Relaxed crystal structures

Dy2FeC4 (Ibam), relaxed in r2SCAN:
{"group": "Ibam", "cell": {"a": 7.446, "b": 9.61, "c": 5.005}, "sites": [["Dy", "8j", 0.1577, 0.3557, 0], ["Fe", "4a", 0, 0, 0.25], ["C", "8j", 0.1628, 0.6284, 0], ["C", "8j", 0.1655, 0.0778, 0]]}

Th4C2O (R-3m), relaxed in r2SCAN:
{"group": "R-3m", "cell": {"a": 3.711, "c": 36.671}, "sites": [["Th", "6c", 0, 0, 0.1208], ["Th", "6c", 0, 0, 0.2927], ["C", "6c", 0, 0, 0.4144], ["O", "3a", 0, 0, 0]]}

Th4C2O (C2/m), relaxed in r2SCAN:
{"group": "C2/m", "cell": {"a": 13.873, "b": 3.667, "c": 6.395, "beta": 117.14}, "sites": [["Th", "4i", 0.1306, 0, 0.803], ["Th", "4i", 0.3724, 0, 0.7113], ["C", "4i", 0.2529, 0, 0.2607], ["O", "2a", 0, 0, 0]]}

Ce2W2Si2C (C2/m), relaxed in r2SCAN:
{"group": "C2/m", "cell": {"a": 11.146, "b": 3.956, "c": 7.315, "beta": 125.79}, "sites": [["Ce", "4i", 0.4224, 0, 0.6986], ["W", "4i", 0.2068, 0, 0.0785], ["Si", "4i", 0.1345, 0, 0.673], ["C", "2a", 0, 0, 0]]}

Sm2W2C3 (C2/m), relaxed in r2SCAN:
{"group": "C2/m", "cell": {"a": 12.123, "b": 3.362, "c": 5.832, "beta": 114.56}, "sites": [["Sm", "4i", 0.3918, 0, 0.1869], ["W", "4i", 0.1571, 0, 0.3232], ["C", "2a", 0, 0, 0], ["C", "4i", 0.2522, 0, 0.7281]]}
